Relaxed structures: Pnma SrHfO3(010) on Fm-3m LiF(100)

1 cell of SrHfO3(010) on 4 of LiF(100), with [100] along [011]; the film is strained by −2.6% and −2.9% in the plane and +2.1% along its normal. The learned potential PET-MAD placed the film on the substrate, for up to three pairs of terminations. DFT then relaxed up to 6 Å on each side of the interface, with the rest of the substrate held and the rest of the film rigid, and the same atoms of each slab alone.

The interface (36 F, 10 Hf, 36 Li, 30 O and 10 Sr atoms), relaxed in r2SCAN+rVV10:
122
Lattice="5.6093 0 0 0 5.6093 0 0 0 50.4" pbc="T T F"
F 1.407 1.402 6.686
F 4.212 1.402 6.686
F 1.407 4.207 6.686
F 4.212 4.207 6.686
Li 0.002 2.803 6.768
Li 2.806 2.803 6.768
Li 0.002 5.607 6.768
Li 2.806 5.607 6.768
F 0.003 0 8.712
F 2.807 0 8.712
Li 1.407 1.404 8.701
Li 4.211 1.404 8.701
F 0.003 2.804 8.712
F 2.807 2.804 8.712
Li 1.407 4.209 8.701
Li 4.211 4.209 8.701
Li 0 0 10.701
Li 2.805 0 10.701
F 1.402 1.402 10.701
F 4.207 1.402 10.701
Li 0 2.805 10.701
Li 2.805 2.805 10.701
F 1.402 4.207 10.701
F 4.207 4.207 10.701
F 0 0 12.684
F 2.805 0 12.684
Li 1.402 1.402 12.684
Li 4.207 1.402 12.684
F 0 2.805 12.684
F 2.805 2.805 12.684
Li 1.402 4.207 12.684
Li 4.207 4.207 12.684
Li 0 0 14.668
Li 2.805 0 14.668
F 1.402 1.402 14.668
F 4.207 1.402 14.668
Li 0 2.805 14.668
Li 2.805 2.805 14.668
F 1.402 4.207 14.668
F 4.207 4.207 14.668
F 0 0 16.651
F 2.805 0 16.651
Li 1.402 1.402 16.651
Li 4.207 1.402 16.651
F 0 2.805 16.651
F 2.805 2.805 16.651
Li 1.402 4.207 16.651
Li 4.207 4.207 16.651
Li 0 0 18.644
Li 2.804 0.001 18.645
F 1.403 1.405 18.641
F 4.209 1.405 18.642
Li 2.804 2.804 18.642
Li 5.609 2.807 18.641
F 1.405 4.205 18.642
F 4.208 4.205 18.641
F 2.808 0.003 20.634
Li 4.213 1.415 20.597
Li 1.408 4.194 20.597
F 0.004 5.608 20.635
Li 1.4 1.419 20.662
F 0.002 2.81 20.652
F 2.806 2.801 20.652
Li 4.203 4.191 20.663
F 1.395 1.383 22.541
F 4.2 4.229 22.54
Li 0.022 0.005 22.612
Li 2.826 5.605 22.612
F 4.23 1.333 22.839
Li 2.779 2.759 22.789
Li 5.584 2.852 22.786
F 1.427 4.278 22.838
O 2.667 2.618 24.793
O 5.472 2.994 24.787
Hf 4.271 1.443 25.101
Hf 1.466 4.17 25.101
O 0.178 0.131 25.281
O 2.983 5.481 25.281
Sr 1.564 1.36 27.018
Sr 4.368 4.252 27.014
O 4.206 1.739 27.102
O 1.393 3.874 27.102
O 0.333 0.289 28.913
O 3.138 5.322 28.898
Hf 4.246 1.402 29.18
Hf 1.443 4.211 29.18
O 2.567 2.523 29.424
O 5.375 3.086 29.438
O 4.303 1.073 31.247
Sr 1.299 1.43 31.246
Sr 4.103 4.19 31.246
O 1.534 4.535 31.248
O 2.572 2.539 33.079
O 5.383 3.076 33.058
Hf 4.246 1.408 33.324
Hf 1.442 4.214 33.324
O 0.31 0.278 33.573
O 3.11 5.348 33.595
Sr 1.583 1.388 35.402
O 4.187 1.741 35.404
O 1.351 3.893 35.404
Sr 4.389 4.235 35.403
O 0.313 0.279 37.236
O 3.115 5.344 37.218
Hf 4.247 1.408 37.481
Hf 1.443 4.213 37.481
O 2.575 2.541 37.73
O 5.386 3.075 37.754
Sr 1.303 1.421 39.549
O 4.307 1.114 39.555
Sr 4.109 4.205 39.551
O 1.518 4.507 39.555
O 2.507 2.48 41.458
O 5.313 3.142 41.456
Hf 4.247 1.395 41.675
Hf 1.443 4.227 41.674
O 0.387 0.359 41.831
O 3.192 5.263 41.836
Sr 1.578 1.494 43.623
Sr 4.384 4.127 43.623
O 4.139 1.652 43.719
O 1.331 3.972 43.719

The strained slab of Pnma SrHfO3(010) alone (10 Hf, 30 O and 10 Sr atoms), relaxed in r2SCAN+rVV10:
50
Lattice="5.6093 0 0 0 5.6093 0 0 0 32" pbc="T T F"
O 5.426 3.048 6.515
O 2.62 2.565 6.553
Hf 4.28 1.471 6.864
Hf 1.47 4.145 6.864
O 0.192 0.149 7.07
O 2.996 5.465 7.056
Sr 4.385 4.274 8.742
Sr 1.587 1.34 8.751
O 4.221 1.761 8.835
O 1.397 3.856 8.835
O 0.331 0.278 10.646
O 3.134 5.338 10.626
Hf 4.258 1.406 10.919
Hf 1.454 4.21 10.919
O 2.587 2.534 11.17
O 5.395 3.078 11.188
O 4.314 1.075 12.982
Sr 1.31 1.432 12.98
Sr 4.115 4.192 12.98
O 1.545 4.536 12.982
O 2.583 2.541 14.813
O 5.395 3.077 14.792
Hf 4.257 1.409 15.058
Hf 1.453 4.216 15.058
O 0.321 0.279 15.307
O 3.121 5.349 15.329
Sr 1.594 1.39 17.137
O 4.199 1.743 17.139
O 1.362 3.895 17.138
Sr 4.401 4.237 17.137
O 0.325 0.281 18.97
O 3.126 5.345 18.952
Hf 4.258 1.41 19.215
Hf 1.454 4.215 19.215
O 2.586 2.542 19.465
O 5.397 3.076 19.488
O 4.318 1.116 21.289
Sr 1.314 1.423 21.283
Sr 4.121 4.207 21.285
O 1.529 4.508 21.289
O 2.519 2.482 23.192
O 5.324 3.143 23.19
Hf 4.258 1.397 23.41
Hf 1.455 4.229 23.408
O 0.398 0.361 23.565
O 3.203 5.265 23.57
Sr 1.589 1.496 25.357
Sr 4.395 4.129 25.357
O 4.151 1.654 25.453
O 1.343 3.974 25.453

The interface (36 F, 10 Hf, 36 Li, 30 O and 10 Sr atoms), relaxed in r2SCAN+rVV10:
122
Lattice="5.6093 0 0 0 5.6093 0 0 0 50.4" pbc="T T F"
F 1.407 1.402 6.513
F 4.212 1.402 6.513
F 1.407 4.207 6.513
F 4.212 4.207 6.513
Li 0.002 2.803 6.596
Li 2.806 2.803 6.596
Li 0.002 5.607 6.596
Li 2.806 5.607 6.596
F 0.003 0 8.54
F 2.807 0 8.54
Li 1.407 1.404 8.529
Li 4.211 1.404 8.529
F 0.003 2.804 8.54
F 2.807 2.804 8.54
Li 1.407 4.209 8.529
Li 4.211 4.209 8.529
Li 0 0 10.529
Li 2.805 0 10.529
F 1.402 1.402 10.529
F 4.207 1.402 10.529
Li 0 2.805 10.529
Li 2.805 2.805 10.529
F 1.402 4.207 10.529
F 4.207 4.207 10.529
F 0 0 12.512
F 2.805 0 12.512
Li 1.402 1.402 12.512
Li 4.207 1.402 12.512
F 0 2.805 12.512
F 2.805 2.805 12.512
Li 1.402 4.207 12.512
Li 4.207 4.207 12.512
Li 0 0 14.495
Li 2.805 0 14.495
F 1.402 1.402 14.495
F 4.207 1.402 14.495
Li 0 2.805 14.495
Li 2.805 2.805 14.495
F 1.402 4.207 14.495
F 4.207 4.207 14.495
F 0 0 16.478
F 2.805 0 16.478
Li 1.402 1.402 16.478
Li 4.207 1.402 16.478
F 0 2.805 16.478
F 2.805 2.805 16.478
Li 1.402 4.207 16.478
Li 4.207 4.207 16.478
Li 2.806 0.002 18.482
Li 5.607 0.003 18.452
F 1.403 1.401 18.477
F 4.207 1.404 18.477
Li 0.001 2.803 18.482
Li 2.803 2.802 18.452
F 1.403 4.208 18.465
F 4.207 4.207 18.466
Li 1.399 1.392 20.502
Li 4.203 1.414 20.504
F 0.005 2.821 20.457
F 2.802 2.819 20.459
Li 1.404 4.212 20.459
Li 4.209 4.202 20.461
F 2.81 5.595 20.458
F 5.607 5.596 20.459
Li 5.576 0.009 22.256
Li 2.758 2.792 22.255
F 1.385 1.371 22.558
F 4.188 1.439 22.558
F 1.44 4.196 22.735
F 4.246 4.223 22.738
Li 2.867 0.036 23.091
Li 0.056 2.771 23.091
O 2.856 0.243 25.008
O 0.048 2.563 25.008
Sr 0.284 0.039 25.093
Sr 3.09 2.764 25.09
O 1.873 3.872 26.875
O 4.678 4.541 26.884
Hf 0.143 2.81 27.056
Hf 2.946 5.604 27.057
O 1.209 1.073 27.268
O 4.015 1.731 27.273
Sr 0 0.013 29.179
Sr 2.806 2.795 29.176
O 0.21 3.101 29.163
O 2.997 5.313 29.163
O 1.271 1.131 30.998
O 4.082 1.667 30.977
Hf 2.945 -0.001 31.243
Hf 0.141 2.806 31.243
O 1.809 3.939 31.514
O 4.618 4.479 31.492
O 2.886 0.333 33.323
O 0.05 2.485 33.323
Sr 3.088 2.827 33.322
Sr 0.282 5.589 33.321
O 1.814 3.936 35.137
O 4.621 4.48 35.155
Hf 2.946 0 35.4
Hf 0.141 2.805 35.4
O 1.274 1.133 35.649
O 4.085 1.666 35.673
Sr 5.607 0.022 37.479
Sr 2.802 2.782 37.478
O 0.233 3.126 37.48
O 3.002 5.274 37.48
O 1.271 1.131 39.311
O 4.082 1.667 39.291
Hf 0.139 2.808 39.548
Hf 2.941 5.605 39.547
O 1.831 3.92 39.826
O 4.636 4.493 39.807
O 2.9 0.332 41.63
O 0.077 2.473 41.63
Sr 3.067 2.864 41.728
Sr 0.265 5.552 41.72
O 1.698 4.039 43.428
O 4.501 4.37 43.416
Hf 2.96 0.062 43.607
Hf 0.151 2.743 43.606
O 1.284 1.141 43.885
O 4.091 1.659 43.919

The strained slab of Pnma SrHfO3(010) alone (10 Hf, 30 O and 10 Sr atoms), relaxed in r2SCAN+rVV10:
50
Lattice="5.6093 0 0 0 5.6093 0 0 0 32" pbc="T T F"
O 2.85 0.234 6.54
O 0.042 2.573 6.541
Sr 3.074 2.722 6.649
Sr 0.268 0.084 6.651
O 1.885 3.858 8.428
O 4.69 4.558 8.435
Hf 0.139 2.821 8.589
Hf 2.942 5.596 8.589
O 1.206 1.074 8.795
O 4.012 1.731 8.798
Sr 5.606 0.018 10.716
Sr 2.803 2.791 10.712
O 0.203 3.097 10.7
O 2.993 5.318 10.7
O 1.267 1.132 12.535
O 4.079 1.668 12.514
Hf 2.941 0 12.78
Hf 0.137 2.806 12.78
O 4.614 4.479 13.029
O 1.805 3.94 13.051
O 2.882 0.334 14.861
O 0.046 2.486 14.861
Sr 3.084 2.828 14.859
Sr 0.278 5.59 14.859
O 1.81 3.936 16.674
O 4.618 4.481 16.692
Hf 2.942 0.001 16.937
Hf 0.138 2.805 16.937
O 1.27 1.133 17.187
O 4.081 1.667 17.21
Sr 5.604 0.022 19.016
Sr 2.798 2.783 19.016
O 0.229 3.127 19.018
O 2.998 5.275 19.017
O 1.267 1.132 20.849
O 4.079 1.668 20.828
Hf 0.135 2.808 21.085
Hf 2.938 5.606 21.085
O 4.632 4.494 21.344
O 1.827 3.921 21.364
O 2.896 0.333 23.167
O 0.073 2.474 23.167
Sr 3.064 2.865 23.265
Sr 0.262 5.553 23.258
O 1.694 4.039 24.966
O 4.497 4.371 24.954
Hf 2.956 0.062 25.144
Hf 0.147 2.744 25.144
O 1.28 1.142 25.423
O 4.087 1.659 25.456
